Relaxed structures: P-4m2 CdZnTe2(100) [zincblende (110)] on R-3m RbLaO2(10-14)

3 cells of CdZnTe2(100) on 3 of RbLaO2(10-14), with [011] along [20-2-1]; the film is strained by +2.6% and −0.1% in the plane and −0.6% along its normal. The learned potential PET-MAD placed the film on the substrate, for up to three pairs of terminations. DFT then relaxed up to 6 Å on each side of the interface, with the rest of the substrate held and the rest of the film rigid, and the same atoms of each slab alone.

The interface (15 Cd, 21 La, 42 O, 21 Rb, 30 Te and 15 Zn atoms), relaxed in r2SCAN+rVV10:
144
Lattice="0 7.7844 0 -11.1671 0 0 0 0 53.76" pbc="T T F"
Rb -11.164 4.903 7.148
Rb -7.441 4.903 7.148
Rb -3.719 4.903 7.148
O -9.307 7.276 7.35
O -5.585 7.276 7.35
O -1.862 7.276 7.35
La -7.446 0.943 7.466
La -3.724 0.943 7.466
La -0.002 0.943 7.466
O -9.306 2.611 7.648
O -5.584 2.611 7.648
O -1.861 2.611 7.648
O -11.164 1.218 9.79
O -7.442 1.218 9.79
O -3.72 1.218 9.79
La -9.309 2.841 10.017
La -5.586 2.841 10.017
La -1.864 2.841 10.017
Rb -9.303 6.656 10.084
Rb -5.58 6.656 10.084
Rb -1.858 6.656 10.084
O -7.444 4.396 10.295
O -3.722 4.396 10.295
O 0 4.396 10.295
O -9.306 2.97 12.508
O -5.583 2.97 12.508
O -1.861 2.97 12.508
Rb -7.445 0.664 12.746
Rb -3.722 0.664 12.746
Rb 0 0.664 12.746
La -7.445 4.557 12.746
La -3.722 4.557 12.746
La 0 4.557 12.746
O -9.306 6.144 12.984
O -5.583 6.144 12.984
O -1.861 6.144 12.984
O -7.445 4.75 15.195
O -3.722 4.75 15.195
O 0 4.75 15.195
Rb -9.306 2.445 15.433
Rb -5.583 2.445 15.433
Rb -1.861 2.445 15.433
La -9.306 6.337 15.433
La -5.583 6.337 15.433
La -1.861 6.337 15.433
O -7.445 0.139 15.671
O -3.722 0.139 15.671
O 0 0.139 15.671
O -9.306 6.53 17.883
O -5.583 6.53 17.883
O -1.861 6.53 17.883
La -7.445 0.332 18.121
La -3.722 0.332 18.121
La 0 0.332 18.121
Rb -7.445 4.224 18.121
Rb -3.722 4.224 18.121
Rb 0 4.224 18.121
O -9.306 1.919 18.359
O -5.583 1.919 18.359
O -1.861 1.919 18.359
O -7.442 0.491 20.573
O -3.718 0.532 20.57
O 0.001 0.504 20.56
Rb -1.856 5.99 20.705
La -9.305 2.072 20.849
La -5.586 2.062 20.847
La -1.848 2.071 20.825
Rb -5.592 5.974 20.797
Rb -9.301 6.057 20.855
O -11.149 3.728 21.08
O -3.729 3.655 21.113
O -7.458 3.697 21.173
O -9.377 2.346 23.159
O -1.804 2.325 23.239
O -5.578 2.272 23.258
O -1.853 5.409 23.304
La -0.081 3.905 23.419
La -3.707 3.965 23.443
La -7.377 3.771 23.53
O -5.634 5.3 23.468
Rb -3.595 7.774 23.478
Rb -7.29 7.662 23.929
Rb -11.107 0.12 24.073
O -9.28 5.275 24.505
Zn -9.52 4.899 26.317
Te -8.476 2.23 26.588
Te -1.206 4.851 26.623
Te -4.852 7.435 26.733
Zn -6.052 1.865 27.4
Zn -2.38 7.005 27.418
Te -8.739 5.93 28.741
Cd -9.427 0.878 28.861
Cd -2.01 3.516 28.915
Cd -5.949 6.062 28.947
Te -1.131 0.838 29.011
Te -4.865 3.455 29.056
Te -8.493 2.303 31.113
Zn -9.504 4.8 31.067
Te -4.784 7.48 31.114
Zn -5.811 2.165 31.176
Te -1.027 4.912 31.15
Zn -2.085 7.367 31.163
Te -1.202 0.803 33.328
Cd -9.535 0.893 33.328
Te -4.925 3.398 33.328
Cd -2.09 3.488 33.328
Te -8.647 5.993 33.328
Cd -5.813 6.082 33.328
Zn -5.796 2.189 35.529
Te -8.486 2.311 35.53
Zn -9.519 4.784 35.529
Te -1.042 4.906 35.53
Zn -2.074 7.378 35.529
Te -4.764 7.501 35.53
Te -1.202 0.803 37.731
Cd -9.535 0.893 37.732
Te -4.925 3.398 37.731
Cd -2.09 3.488 37.732
Te -8.647 5.993 37.731
Cd -5.813 6.082 37.732
Zn -5.796 2.189 39.933
Te -8.486 2.311 39.933
Zn -9.519 4.784 39.933
Te -1.042 4.906 39.933
Zn -2.074 7.378 39.933
Te -4.764 7.501 39.933
Te -1.202 0.803 42.134
Cd -9.535 0.893 42.135
Te -4.925 3.398 42.134
Cd -2.09 3.488 42.135
Te -8.647 5.993 42.134
Cd -5.813 6.082 42.135
Te -8.476 2.316 44.334
Te -1.032 4.911 44.334
Te -4.754 7.506 44.334
Zn -5.777 2.201 44.375
Zn -9.499 4.796 44.375
Zn -2.055 7.391 44.375
Cd -9.81 0.513 45.959
Cd -2.366 3.107 45.959
Cd -6.088 5.702 45.959
Te -1.311 0.649 46.656
Te -5.034 3.244 46.656
Te -8.756 5.838 46.656

The strained slab of P-4m2 CdZnTe2(100) [zincblende (110)] alone (15 Cd, 30 Te and 15 Zn atoms), relaxed in r2SCAN+rVV10:
60
Lattice="0 7.7844 0 -11.1671 0 0 0 0 33.6" pbc="T T F"
Te -8.548 2.225 6.73
Te -1.103 4.819 6.728
Te -4.826 7.414 6.729
Zn -6.06 1.829 7.5
Zn -9.782 4.424 7.501
Zn -2.338 7.019 7.5
Cd -9.512 0.917 9.029
Cd -2.067 3.512 9.028
Cd -5.79 6.107 9.028
Te -1.184 0.826 9.212
Te -4.905 3.421 9.212
Te -8.629 6.016 9.213
Te -8.487 2.292 11.316
Te -1.043 4.888 11.316
Te -4.767 7.481 11.314
Zn -5.796 2.171 11.385
Zn -9.519 4.765 11.385
Zn -2.075 7.361 11.385
Te -1.184 0.811 13.543
Cd -9.516 0.901 13.544
Te -4.906 3.406 13.543
Cd -2.071 3.496 13.544
Te -8.628 6 13.543
Cd -5.794 6.09 13.544
Zn -5.778 2.197 15.745
Te -8.467 2.319 15.745
Zn -9.5 4.791 15.745
Te -1.023 4.914 15.745
Zn -2.055 7.386 15.745
Te -4.745 7.509 15.745
Te -1.184 0.811 17.947
Cd -9.516 0.901 17.947
Te -4.906 3.406 17.947
Cd -2.071 3.496 17.947
Te -8.628 6 17.947
Cd -5.794 6.09 17.947
Zn -5.778 2.197 20.148
Te -8.467 2.319 20.149
Zn -9.5 4.791 20.148
Te -1.023 4.914 20.149
Zn -2.055 7.386 20.148
Te -4.745 7.509 20.149
Te -1.184 0.811 22.35
Cd -9.516 0.901 22.35
Te -4.906 3.406 22.35
Cd -2.071 3.496 22.35
Te -8.628 6 22.35
Cd -5.794 6.09 22.35
Zn -5.758 2.209 24.59
Te -8.458 2.324 24.55
Zn -9.481 4.804 24.59
Te -1.013 4.919 24.55
Zn -2.036 7.399 24.59
Te -4.735 7.513 24.55
Cd -9.792 0.52 26.175
Cd -2.347 3.115 26.175
Cd -6.069 5.71 26.175
Te -1.293 0.657 26.872
Te -5.015 3.252 26.872
Te -8.737 5.846 26.872

The interface (15 Cd, 21 La, 42 O, 21 Rb, 30 Te and 15 Zn atoms), relaxed in r2SCAN+rVV10:
144
Lattice="0 7.7844 0 -11.1671 0 0 0 0 53.76" pbc="T T F"
Rb -11.164 4.903 7.126
Rb -7.441 4.903 7.126
Rb -3.719 4.903 7.126
O -9.307 7.276 7.328
O -5.585 7.276 7.328
O -1.862 7.276 7.328
La -7.446 0.943 7.444
La -3.724 0.943 7.444
La -0.002 0.943 7.444
O -9.306 2.611 7.626
O -5.584 2.611 7.626
O -1.861 2.611 7.626
O -11.164 1.218 9.768
O -7.442 1.218 9.768
O -3.72 1.218 9.768
La -9.309 2.841 9.995
La -5.586 2.841 9.995
La -1.864 2.841 9.995
Rb -9.303 6.656 10.063
Rb -5.58 6.656 10.063
Rb -1.858 6.656 10.063
O -7.444 4.396 10.273
O -3.722 4.396 10.273
O 0 4.396 10.273
O -9.306 2.97 12.486
O -5.583 2.97 12.486
O -1.861 2.97 12.486
Rb -7.445 0.664 12.724
Rb -3.722 0.664 12.724
Rb 0 0.664 12.724
La -7.445 4.557 12.724
La -3.722 4.557 12.724
La 0 4.557 12.724
O -9.306 6.144 12.962
O -5.583 6.144 12.962
O -1.861 6.144 12.962
O -7.445 4.75 15.174
O -3.722 4.75 15.174
O 0 4.75 15.174
Rb -9.306 2.445 15.411
Rb -5.583 2.445 15.411
Rb -1.861 2.445 15.411
La -9.306 6.337 15.411
La -5.583 6.337 15.411
La -1.861 6.337 15.411
O -7.445 0.139 15.649
O -3.722 0.139 15.649
O 0 0.139 15.649
O -9.306 6.53 17.861
O -5.583 6.53 17.861
O -1.861 6.53 17.861
La -7.445 0.332 18.099
La -3.722 0.332 18.099
La 0 0.332 18.099
Rb -7.445 4.224 18.099
Rb -3.722 4.224 18.099
Rb 0 4.224 18.099
O -9.306 1.919 18.337
O -5.583 1.919 18.337
O -1.861 1.919 18.337
O -7.446 0.535 20.55
O -3.721 0.512 20.545
O -11.162 0.505 20.555
Rb -5.582 5.998 20.694
La -9.306 2.07 20.824
La -5.576 2.077 20.803
La -1.861 2.083 20.814
Rb -9.309 5.985 20.76
Rb -1.859 6.067 20.877
O -7.453 3.666 21.088
O -3.712 3.731 21.053
O -0.004 3.711 21.126
O -1.908 2.359 23.124
O -5.545 2.327 23.203
O -9.305 2.296 23.251
O -5.571 5.423 23.313
La -3.794 3.912 23.387
La -7.429 3.975 23.421
O -9.341 5.332 23.429
La -11.109 3.829 23.467
Rb -7.365 7.783 23.476
Rb -11.075 7.728 23.831
Rb -3.692 0.104 23.931
O -1.844 5.382 24.21
Cd -2.068 5.052 26.308
Te -1.287 2.223 26.579
Te -4.972 4.728 26.645
Te -8.738 7.341 26.703
Cd -9.788 2.053 27.228
Cd -6.074 7.131 27.353
Te -1.094 6.309 28.695
Zn -1.949 1.067 28.834
Te -4.682 1.17 28.871
Zn -5.68 3.648 28.888
Te -8.426 3.793 28.872
Zn -9.601 6.219 28.908
Cd -2.05 4.959 30.99
Cd -9.512 2.346 31.054
Te -1.177 2.258 31.071
Te -4.888 4.854 31.098
Te -8.645 7.435 31.07
Cd -5.801 7.532 31.061
Zn -2.064 1.029 33.254
Te -4.753 1.151 33.254
Zn -5.786 3.623 33.254
Te -8.476 3.746 33.254
Zn -9.508 6.218 33.254
Te -1.031 6.341 33.254
Te -1.192 2.238 35.456
Cd -9.525 2.328 35.456
Te -4.914 4.833 35.456
Cd -2.08 4.922 35.456
Te -8.637 7.427 35.456
Cd -5.802 7.517 35.456
Zn -2.064 1.029 37.657
Te -4.753 1.151 37.657
Zn -5.786 3.623 37.657
Te -8.476 3.746 37.657
Zn -9.508 6.218 37.657
Te -1.031 6.341 37.657
Te -1.192 2.238 39.859
Cd -9.525 2.328 39.859
Te -4.914 4.833 39.859
Cd -2.08 4.922 39.859
Te -8.637 7.427 39.859
Cd -5.802 7.517 39.859
Zn -2.064 1.029 42.06
Te -4.753 1.151 42.061
Zn -5.786 3.623 42.06
Te -8.476 3.746 42.061
Zn -9.508 6.218 42.06
Te -1.031 6.341 42.061
Te -1.164 2.287 44.21
Te -4.887 4.882 44.21
Te -8.609 7.476 44.21
Cd -9.487 2.386 44.354
Cd -2.042 4.981 44.354
Cd -5.764 7.576 44.354
Zn -2.322 0.689 45.914
Zn -6.045 3.284 45.914
Zn -9.767 5.879 45.914
Te -4.814 1.082 46.673
Te -8.536 3.676 46.673
Te -1.091 6.271 46.673

The strained slab of P-4m2 CdZnTe2(100) [zincblende (110)] alone (15 Cd, 30 Te and 15 Zn atoms), relaxed in r2SCAN+rVV10:
60
Lattice="0 7.7844 0 -11.1671 0 0 0 0 33.6" pbc="T T F"
Te -1.297 2.116 6.731
Te -5.02 4.711 6.733
Te -8.742 7.306 6.733
Cd -9.8 1.973 7.438
Cd -2.356 4.569 7.438
Cd -6.079 7.162 7.439
Zn -2.049 1.058 9.003
Zn -5.771 3.654 9.004
Zn -9.494 6.248 9.005
Te -4.746 1.176 9.066
Te -8.469 3.771 9.066
Te -1.024 6.364 9.066
Te -1.19 2.262 11.239
Te -4.913 4.859 11.24
Te -8.636 7.452 11.24
Cd -9.522 2.355 11.283
Cd -2.078 4.949 11.283
Cd -5.8 7.545 11.283
Zn -2.044 1.064 13.449
Te -4.734 1.186 13.45
Zn -5.766 3.659 13.449
Te -8.456 3.781 13.45
Zn -9.489 6.253 13.449
Te -1.012 6.376 13.45
Te -1.172 2.273 15.651
Cd -9.505 2.363 15.652
Te -4.895 4.868 15.651
Cd -2.06 4.957 15.652
Te -8.617 7.462 15.651
Cd -5.783 7.552 15.652
Zn -2.044 1.064 17.853
Te -4.734 1.186 17.853
Zn -5.766 3.659 17.853
Te -8.456 3.781 17.853
Zn -9.489 6.253 17.853
Te -1.012 6.376 17.853
Te -1.172 2.273 20.055
Cd -9.505 2.363 20.055
Te -4.895 4.868 20.055
Cd -2.06 4.957 20.055
Te -8.617 7.462 20.055
Cd -5.783 7.552 20.055
Zn -2.044 1.064 22.256
Te -4.734 1.186 22.256
Zn -5.766 3.659 22.256
Te -8.456 3.781 22.256
Zn -9.489 6.253 22.256
Te -1.012 6.376 22.256
Te -1.145 2.322 24.406
Te -4.867 4.917 24.406
Te -8.589 7.511 24.406
Cd -9.467 2.421 24.55
Cd -2.022 5.016 24.55
Cd -5.745 7.611 24.55
Zn -2.303 0.724 26.11
Zn -6.025 3.319 26.11
Zn -9.748 5.914 26.11
Te -4.794 1.117 26.869
Te -8.516 3.712 26.869
Te -1.072 6.306 26.869
